Relaxed structures: P63/mmc Ti(0001) on Fd-3m LaRu2(111)

13 cells of Ti(0001) on 4 of LaRu2(111), with [2-750] along [10-1]; the film is strained by +2.5% and +2.5% in the plane and −1.6% along its normal. The learned potential PET-MAD placed the film on the substrate, for up to three pairs of terminations. DFT then relaxed up to 6 Å on each side of the interface, with the rest of the substrate held and the rest of the film rigid, and the same atoms of each slab alone.

The interface (La24Ru48Ti65), relaxed in r2SCAN+rVV10:
137
Lattice="10.8293 0 0 -5.4147 9.3785 0 0 0 38.4" pbc="T T F"
La 2.704 4.685 7.494
La 8.118 4.685 7.494
La -0.004 9.374 7.494
La 5.411 9.374 7.494
Ru 2.702 0.001 9.006
Ru 8.117 0.001 9.006
Ru 1.372 2.322 9.002
Ru 4.055 2.333 9.006
Ru 6.786 2.322 9.002
Ru 9.47 2.333 9.006
Ru -0.005 4.69 9.006
Ru 5.409 4.69 9.006
Ru -1.336 7.012 9.002
Ru 1.348 7.022 9.006
Ru 4.079 7.012 9.002
Ru 6.762 7.022 9.006
La 2.695 4.685 10.748
La 8.11 4.685 10.748
La -0.012 9.374 10.748
La 5.403 9.374 10.748
Ru -0.011 3.122 11.189
Ru 5.403 3.122 11.189
Ru -2.719 7.812 11.189
Ru 2.696 7.812 11.189
La 2.7 1.561 11.827
La 8.115 1.561 11.827
La -0.007 6.25 11.827
La 5.408 6.25 11.827
Ru 0 1.563 13.464
Ru 5.415 1.563 13.464
Ru -1.354 3.908 13.464
Ru 1.354 3.908 13.464
Ru 4.061 3.908 13.464
Ru 6.768 3.908 13.464
Ru -2.707 6.252 13.464
Ru 2.707 6.252 13.464
Ru -4.061 8.597 13.464
Ru -1.354 8.597 13.464
Ru 1.354 8.597 13.464
Ru 4.061 8.597 13.464
La 5.389 6.28 15.04
La 2.75 1.527 15.076
La 8.122 1.596 15.102
La 0.068 6.196 15.143
Ru 0.089 0.01 15.644
Ru -2.717 4.712 15.635
Ru 2.681 4.578 15.688
Ru 0.042 9.37 15.787
La -2.612 7.731 16.149
La -0.002 3.053 16.183
La 5.385 3.128 16.157
La 2.713 7.791 16.173
Ru 9.296 0.685 17.683
Ru 6.764 5.41 17.686
Ru 4.012 5.578 17.699
Ru 1.399 0.485 17.82
Ru 6.709 0.877 17.873
Ru 2.526 3.017 17.934
Ru -1.142 5.143 17.864
Ru 3.96 0.697 17.955
Ru 0.13 7.768 18.023
Ru 1.393 5.297 18.144
Ru 5.553 7.741 18.058
Ru 8.045 3.243 18.211
La -0.193 2.434 19.413
La 4.908 3.477 19.357
La -2.481 7.274 19.389
La 3.047 7.888 19.464
Ti 5.423 0.033 19.942
Ru 7.559 1.805 20.24
Ru 0.279 6.155 20.208
Ru 2.662 1.243 20.263
Ru 5.748 6.243 20.264
Ti 1.667 4.649 21.476
Ti 5.576 8.393 21.664
Ti -1.327 4.088 21.755
Ti 6.678 3.417 21.868
Ti 8.78 1.071 22
Ti 3.743 2.534 22.025
Ti 4.364 5.572 22.027
Ti 2.083 7.631 22.017
Ti 0.896 1.802 22.112
Ti -2.458 9.081 22.058
Ti -3.507 6.163 22.17
Ti -0.541 6.852 22.242
Ti 3.704 8.722 24.104
Ti 1.121 0.075 24.192
Ti 6.949 1.617 24.159
Ti -0.934 2.366 24.177
Ti 2.081 3.123 24.171
Ti 5.033 3.804 24.172
Ti 7.957 4.428 24.164
Ti -0.049 5.05 24.184
Ti 2.67 5.948 24.159
Ti 4.084 0.897 24.266
Ti 5.68 6.682 24.259
Ti -2.217 7.388 24.297
Ti 0.768 8.201 24.262
Ti 5.745 0.395 26.442
Ti 8.661 1.116 26.442
Ti 0.747 1.837 26.442
Ti 3.663 2.559 26.442
Ti 6.579 3.28 26.442
Ti -1.335 4.002 26.442
Ti 1.58 4.723 26.442
Ti 4.496 5.444 26.442
Ti -3.418 6.166 26.442
Ti -0.502 6.887 26.442
Ti 2.413 7.609 26.442
Ti 5.329 8.33 26.442
Ti -2.585 9.052 26.442
Ti 1.165 0.152 28.764
Ti 4.081 0.874 28.764
Ti 6.997 1.595 28.764
Ti -0.917 2.316 28.764
Ti 1.998 3.038 28.764
Ti 4.914 3.759 28.764
Ti 7.83 4.481 28.764
Ti -0.084 5.202 28.764
Ti 2.831 5.923 28.764
Ti 5.747 6.645 28.764
Ti -2.167 7.366 28.764
Ti 0.749 8.088 28.764
Ti 3.664 8.809 28.764
Ti 5.741 0.392 30.9
Ti 8.656 1.113 30.9
Ti 0.743 1.834 30.9
Ti 3.658 2.556 30.9
Ti 6.574 3.277 30.9
Ti -1.34 3.999 30.9
Ti 1.576 4.72 30.9
Ti 4.491 5.441 30.9
Ti -3.422 6.163 30.9
Ti -0.507 6.884 30.9
Ti 2.409 7.606 30.9
Ti 5.324 8.327 30.9
Ti -2.589 9.049 30.9

The strained slab of P63/mmc Ti(0001) alone (Ti65), relaxed in r2SCAN+rVV10:
65
Lattice="10.8293 0 0 -5.4147 9.3785 0 0 0 22.4" pbc="T T F"
Ti 5.75 0.366 6.78
Ti 8.672 1.085 6.78
Ti 0.755 1.805 6.778
Ti 3.672 2.53 6.781
Ti 6.587 3.252 6.779
Ti -1.328 3.971 6.784
Ti 1.59 4.697 6.779
Ti 4.505 5.416 6.78
Ti -3.405 6.133 6.781
Ti -0.493 6.859 6.774
Ti 2.424 7.577 6.782
Ti 5.339 8.304 6.779
Ti -2.574 9.023 6.782
Ti 1.174 0.126 8.893
Ti 4.088 0.848 8.895
Ti 7.004 1.567 8.89
Ti -0.909 2.288 8.893
Ti 2.002 3.012 8.89
Ti 4.922 3.733 8.892
Ti 7.834 4.452 8.895
Ti -0.077 5.179 8.89
Ti 2.839 5.895 8.894
Ti 5.755 6.62 8.89
Ti -2.157 7.338 8.891
Ti 0.754 8.061 8.89
Ti 3.672 8.781 8.893
Ti 5.747 0.368 11.205
Ti 8.663 1.089 11.205
Ti 0.749 1.811 11.205
Ti 3.665 2.532 11.205
Ti 6.58 3.254 11.205
Ti -1.333 3.975 11.205
Ti 1.582 4.697 11.205
Ti 4.498 5.418 11.205
Ti -3.416 6.139 11.205
Ti -0.5 6.861 11.205
Ti 2.415 7.582 11.205
Ti 5.331 8.304 11.205
Ti -2.583 9.025 11.205
Ti 1.167 0.126 13.527
Ti 4.083 0.847 13.527
Ti 6.998 1.568 13.527
Ti -0.915 2.29 13.527
Ti 2 3.011 13.527
Ti 4.916 3.733 13.527
Ti 7.831 4.454 13.527
Ti -0.082 5.176 13.527
Ti 2.833 5.897 13.527
Ti 5.749 6.618 13.527
Ti -2.165 7.34 13.527
Ti 0.751 8.061 13.527
Ti 3.666 8.783 13.527
Ti 5.742 0.365 15.663
Ti 8.658 1.086 15.663
Ti 0.744 1.808 15.663
Ti 3.66 2.529 15.663
Ti 6.576 3.251 15.663
Ti -1.338 3.972 15.663
Ti 1.577 4.694 15.663
Ti 4.493 5.415 15.663
Ti -3.421 6.136 15.663
Ti -0.505 6.858 15.663
Ti 2.41 7.579 15.663
Ti 5.326 8.301 15.663
Ti -2.588 9.022 15.663

The interface (La24Ru48Ti65), relaxed in r2SCAN+rVV10:
137
Lattice="10.8293 0 0 -5.4147 9.3785 0 0 0 35.84" pbc="T T F"
La 2.712 1.558 6.737
La 8.126 1.558 6.737
La 0.004 6.247 6.737
La 5.419 6.247 6.737
Ru 0.021 3.115 6.764
Ru 5.436 3.115 6.764
Ru -2.686 7.804 6.764
Ru 2.729 7.804 6.764
Ru -0.003 1.444 8.511
Ru 5.412 1.444 8.511
Ru -1.438 3.952 8.517
Ru 1.453 3.965 8.518
Ru 3.977 3.952 8.517
Ru 6.868 3.965 8.518
Ru -2.711 6.133 8.511
Ru 2.704 6.133 8.511
Ru -4.145 8.641 8.517
Ru 1.27 8.641 8.517
Ru -1.254 8.654 8.518
Ru 4.161 8.654 8.518
La 2.705 1.56 10.193
La 8.12 1.56 10.193
La -0.002 6.25 10.193
La 5.413 6.25 10.193
Ru 2.708 4.682 10.889
Ru 8.122 4.682 10.889
Ru 0 9.372 10.889
Ru 5.415 9.372 10.889
La -0.001 3.12 11.282
La 5.413 3.12 11.282
La -2.708 7.81 11.282
La 2.706 7.81 11.282
Ru 1.354 0.781 13.006
Ru 4.061 0.781 13.006
Ru 6.768 0.781 13.006
Ru 9.476 0.781 13.006
Ru 2.707 3.126 13.006
Ru 8.122 3.126 13.006
Ru -1.354 5.471 13.006
Ru 1.354 5.471 13.006
Ru 4.061 5.471 13.006
Ru 6.768 5.471 13.006
Ru 0 7.815 13.006
Ru 5.415 7.815 13.006
La 0.01 3.161 14.525
La 5.431 3.144 14.632
La -2.698 7.803 14.634
La 2.73 7.765 14.71
Ru 2.783 1.546 15.279
Ru 8.144 1.563 15.296
Ru 0.004 6.246 15.366
Ru 5.414 6.282 15.441
La 8.06 4.773 15.522
La 0.055 9.309 15.511
La 5.429 9.326 15.48
La 2.799 4.704 15.597
Ru 1.352 2.236 17.278
Ru -1.194 2.259 17.322
Ru 0.069 4.628 17.323
Ru 6.8 2.359 17.392
Ru -2.727 9.205 17.4
Ru 4.129 2.281 17.5
Ru 8.09 0.007 17.637
Ru 6.77 6.803 17.708
Ru -1.333 6.998 17.732
Ru 3.929 6.885 17.751
Ru 1.264 7.031 18.08
Ru 5.385 4.499 18.198
La 5.295 0.05 18.449
La -2.502 4.401 18.437
La 5.444 9.204 18.455
La 2.462 4.406 18.583
Ti 2.795 1.139 19.576
Ti 8.906 2.018 19.905
Ti 0.591 2.905 19.872
Ti -0.667 5.472 19.931
Ti -2.96 7.504 19.924
Ti 2.689 8.797 19.948
Ti 6.169 2.017 20.012
Ti 4.863 6.668 19.95
Ti 4.174 3.684 20.326
Ti 2.047 6.257 20.324
Ti 6.703 4.816 20.358
Ti -0.153 7.971 20.472
Ti 0.321 0.347 20.884
Ti 4.765 0.738 22.226
Ti -2.173 4.044 22.213
Ti 7.72 1.177 22.348
Ti 2.523 2.581 22.259
Ti 0.712 4.875 22.362
Ti 3.72 5.518 22.404
Ti 6.448 6.509 22.416
Ti -1.541 6.819 22.412
Ti 4.235 8.35 22.433
Ti -0.283 2.121 22.509
Ti 5.724 3.34 22.497
Ti 1.519 7.751 22.528
Ti -3.237 9.078 22.452
Ti 0.248 0.273 24.639
Ti 3.164 0.994 24.639
Ti 6.08 1.715 24.639
Ti 8.995 2.437 24.639
Ti 1.081 3.158 24.639
Ti 3.997 3.88 24.639
Ti 6.913 4.601 24.639
Ti -1.001 5.322 24.639
Ti 1.915 6.044 24.639
Ti 4.83 6.765 24.639
Ti -3.084 7.487 24.639
Ti -0.168 8.208 24.639
Ti 2.748 8.93 24.639
Ti 4.832 0.513 26.962
Ti 7.748 1.235 26.962
Ti -0.166 1.956 26.962
Ti 2.75 2.678 26.962
Ti 5.666 3.399 26.962
Ti -2.248 4.12 26.962
Ti 0.667 4.842 26.962
Ti 3.583 5.563 26.962
Ti 6.499 6.285 26.962
Ti -1.415 7.006 26.962
Ti 1.5 7.728 26.962
Ti 4.416 8.449 26.962
Ti -3.498 9.17 26.962
Ti 0.249 0.267 29.097
Ti 3.164 0.988 29.097
Ti 6.08 1.71 29.097
Ti 8.995 2.431 29.097
Ti 1.082 3.153 29.097
Ti 3.997 3.874 29.097
Ti 6.913 4.595 29.097
Ti -1.001 5.317 29.097
Ti 1.915 6.038 29.097
Ti 4.83 6.76 29.097
Ti -3.083 7.481 29.097
Ti -0.168 8.203 29.097
Ti 2.748 8.924 29.097
